Relaxed structures from a DFT study of C (Fd-3m); in tension along [110]

They can include metastable forms, forms that only their symmetry keeps from distorting, and reference structures, such as a clean host or a free molecule. Many lattices were held, and may come from another functional.

The crystal (C), relaxed in r2SCAN with its tensile strain held at 1% and its other strains free:
{"group": "Imma", "cell": {"a": 2.516, "b": 2.541, "c": 3.555}, "sites": [["C", "4e", 0, 0.25, 0.8751]]}

The crystal (C), relaxed in r2SCAN with its tensile strain held at 2.5% and its other strains free:
{"group": "Imma", "cell": {"a": 2.515, "b": 2.579, "c": 3.549}, "sites": [["C", "4e", 0, 0.25, 0.8752]]}

The crystal (C), relaxed in r2SCAN with its tensile strain held at 5% and its other strains free:
{"group": "Imma", "cell": {"a": 2.515, "b": 2.642, "c": 3.54}, "sites": [["C", "4e", 0, 0.25, 0.8751]]}

The crystal (C), relaxed in r2SCAN with its tensile strain held at 7.5% and its other strains free:
{"group": "Imma", "cell": {"a": 2.513, "b": 2.705, "c": 3.533}, "sites": [["C", "4e", 0, 0.25, 0.8749]]}

The crystal (C), relaxed in r2SCAN with its tensile strain held at 10% and its other strains free:
{"group": "Imma", "cell": {"a": 2.512, "b": 2.768, "c": 3.524}, "sites": [["C", "4e", 0, 0.25, 0.8745]]}

The crystal (C), relaxed in r2SCAN with its tensile strain held at 12.5% and its other strains free:
{"group": "Imma", "cell": {"a": 2.51, "b": 2.831, "c": 3.517}, "sites": [["C", "4e", 0, 0.25, 0.874]]}

The crystal (C), relaxed in r2SCAN with its tensile strain held at 15% and its other strains free:
{"group": "Imma", "cell": {"a": 2.509, "b": 2.894, "c": 3.509}, "sites": [["C", "4e", 0, 0.25, 0.8733]]}

The crystal (C), relaxed in r2SCAN with its tensile strain held at 17.5% and its other strains free:
{"group": "Imma", "cell": {"a": 2.507, "b": 2.957, "c": 3.503}, "sites": [["C", "4e", 0, 0.25, 0.8726]]}

The crystal (C), relaxed in r2SCAN with its tensile strain held at 20% and its other strains free:
{"group": "Imma", "cell": {"a": 2.507, "b": 3.019, "c": 3.495}, "sites": [["C", "4e", 0, 0.25, 0.8716]]}

The crystal (C), relaxed in r2SCAN with its tensile strain held at 22.5% and its other strains free:
{"group": "Imma", "cell": {"a": 2.504, "b": 3.082, "c": 3.49}, "sites": [["C", "4e", 0, 0.25, 0.8705]]}

The crystal (C), relaxed in r2SCAN with its tensile strain held at 27.5% and its other strains free:
{"group": "Imma", "cell": {"a": 2.5, "b": 3.208, "c": 3.477}, "sites": [["C", "4e", 0, 0.25, 0.8677]]}

The crystal (C), relaxed in r2SCAN with its tensile strain held at 30% and its other strains free:
{"group": "Imma", "cell": {"a": 2.499, "b": 3.271, "c": 3.468}, "sites": [["C", "4e", 0, 0.25, 0.866]]}

The crystal (C), relaxed in r2SCAN with its tensile strain held at 25% and its other strains free:
{"group": "Imma", "cell": {"a": 2.503, "b": 3.145, "c": 3.484}, "sites": [["C", "4e", 0, 0.25, 0.8691]]}

The crystal (C), relaxed in PBEsol with its tensile strain held at 1% and its other strains free:
{"group": "Imma", "cell": {"a": 2.513, "b": 2.538, "c": 3.549}, "sites": [["C", "4e", 0, 0.25, 0.8751]]}

The crystal (C), relaxed in PBEsol with its tensile strain held at 2.5% and its other strains free:
{"group": "Imma", "cell": {"a": 2.513, "b": 2.576, "c": 3.543}, "sites": [["C", "4e", 0, 0.25, 0.8753]]}

The crystal (C), relaxed in PBEsol with its tensile strain held at 5% and its other strains free:
{"group": "Imma", "cell": {"a": 2.512, "b": 2.639, "c": 3.532}, "sites": [["C", "4e", 0, 0.25, 0.8754]]}

The crystal (C), relaxed in PBEsol with its tensile strain held at 7.5% and its other strains free:
{"group": "Imma", "cell": {"a": 2.51, "b": 2.702, "c": 3.523}, "sites": [["C", "4e", 0, 0.25, 0.8754]]}

The crystal (C), relaxed in PBEsol with its tensile strain held at 10% and its other strains free:
{"group": "Imma", "cell": {"a": 2.51, "b": 2.765, "c": 3.512}, "sites": [["C", "4e", 0, 0.25, 0.8751]]}

The crystal (C), relaxed in PBEsol with its tensile strain held at 12.5% and its other strains free:
{"group": "Imma", "cell": {"a": 2.508, "b": 2.827, "c": 3.503}, "sites": [["C", "4e", 0, 0.25, 0.8748]]}

The crystal (C), relaxed in PBEsol with its tensile strain held at 15% and its other strains free:
{"group": "Imma", "cell": {"a": 2.508, "b": 2.89, "c": 3.492}, "sites": [["C", "4e", 0, 0.25, 0.8742]]}

The crystal (C), relaxed in PBEsol with its tensile strain held at 17.5% and its other strains free:
{"group": "Imma", "cell": {"a": 2.505, "b": 2.953, "c": 3.483}, "sites": [["C", "4e", 0, 0.25, 0.8736]]}

The crystal (C), relaxed in PBEsol with its tensile strain held at 20% and its other strains free:
{"group": "Imma", "cell": {"a": 2.506, "b": 3.016, "c": 3.473}, "sites": [["C", "4e", 0, 0.25, 0.8727]]}

The crystal (C), relaxed in PBEsol with its tensile strain held at 22.5% and its other strains free:
{"group": "Imma", "cell": {"a": 2.503, "b": 3.079, "c": 3.464}, "sites": [["C", "4e", 0, 0.25, 0.8719]]}

The crystal (C), relaxed in PBEsol with its tensile strain held at 27.5% and its other strains free:
{"group": "Imma", "cell": {"a": 2.499, "b": 3.205, "c": 3.438}, "sites": [["C", "4e", 0, 0.25, 0.8695]]}

The crystal (C), relaxed in PBEsol with its tensile strain held at 30% and its other strains free:
{"group": "Imma", "cell": {"a": 2.501, "b": 3.267, "c": 3.417}, "sites": [["C", "4e", 0, 0.25, 0.8682]]}

The crystal (C), relaxed in PBEsol with its tensile strain held at 25% and its other strains free:
{"group": "Imma", "cell": {"a": 2.502, "b": 3.142, "c": 3.452}, "sites": [["C", "4e", 0, 0.25, 0.8707]]}

The crystal (C), relaxed in RPBE with its tensile strain held at 1% and its other strains free:
{"group": "Imma", "cell": {"a": 2.537, "b": 2.563, "c": 3.584}, "sites": [["C", "4e", 0, 0.25, 0.8751]]}

The crystal (C), relaxed in RPBE with its tensile strain held at 2.5% and its other strains free:
{"group": "Imma", "cell": {"a": 2.536, "b": 2.601, "c": 3.578}, "sites": [["C", "4e", 0, 0.25, 0.8752]]}

The crystal (C), relaxed in RPBE with its tensile strain held at 5% and its other strains free:
{"group": "Imma", "cell": {"a": 2.536, "b": 2.664, "c": 3.569}, "sites": [["C", "4e", 0, 0.25, 0.8751]]}

The crystal (C), relaxed in RPBE with its tensile strain held at 7.5% and its other strains free:
{"group": "Imma", "cell": {"a": 2.533, "b": 2.727, "c": 3.562}, "sites": [["C", "4e", 0, 0.25, 0.8749]]}

The crystal (C), relaxed in RPBE with its tensile strain held at 10% and its other strains free:
{"group": "Imma", "cell": {"a": 2.533, "b": 2.791, "c": 3.553}, "sites": [["C", "4e", 0, 0.25, 0.8745]]}

The crystal (C), relaxed in RPBE with its tensile strain held at 12.5% and its other strains free:
{"group": "Imma", "cell": {"a": 2.531, "b": 2.854, "c": 3.547}, "sites": [["C", "4e", 0, 0.25, 0.874]]}

The crystal (C), relaxed in RPBE with its tensile strain held at 15% and its other strains free:
{"group": "Imma", "cell": {"a": 2.53, "b": 2.918, "c": 3.539}, "sites": [["C", "4e", 0, 0.25, 0.8733]]}

The crystal (C), relaxed in RPBE with its tensile strain held at 17.5% and its other strains free:
{"group": "Imma", "cell": {"a": 2.528, "b": 2.981, "c": 3.533}, "sites": [["C", "4e", 0, 0.25, 0.8725]]}

The crystal (C), relaxed in RPBE with its tensile strain held at 20% and its other strains free:
{"group": "Imma", "cell": {"a": 2.528, "b": 3.045, "c": 3.526}, "sites": [["C", "4e", 0, 0.25, 0.8714]]}

The crystal (C), relaxed in RPBE with its tensile strain held at 27.5% and its other strains free:
{"group": "Imma", "cell": {"a": 2.521, "b": 3.235, "c": 3.51}, "sites": [["C", "4e", 0, 0.25, 0.8674]]}

The crystal (C), relaxed in RPBE with its tensile strain held at 30% and its other strains free:
{"group": "Imma", "cell": {"a": 2.52, "b": 3.298, "c": 3.503}, "sites": [["C", "4e", 0, 0.25, 0.8655]]}

The crystal (C), relaxed in RPBE with its tensile strain held at 22.5% and its other strains free:
{"group": "Imma", "cell": {"a": 2.526, "b": 3.108, "c": 3.521}, "sites": [["C", "4e", 0, 0.25, 0.8702]]}

The crystal (C), relaxed in RPBE with its tensile strain held at 25% and its other strains free:
{"group": "Imma", "cell": {"a": 2.524, "b": 3.171, "c": 3.514}, "sites": [["C", "4e", 0, 0.25, 0.8689]]}
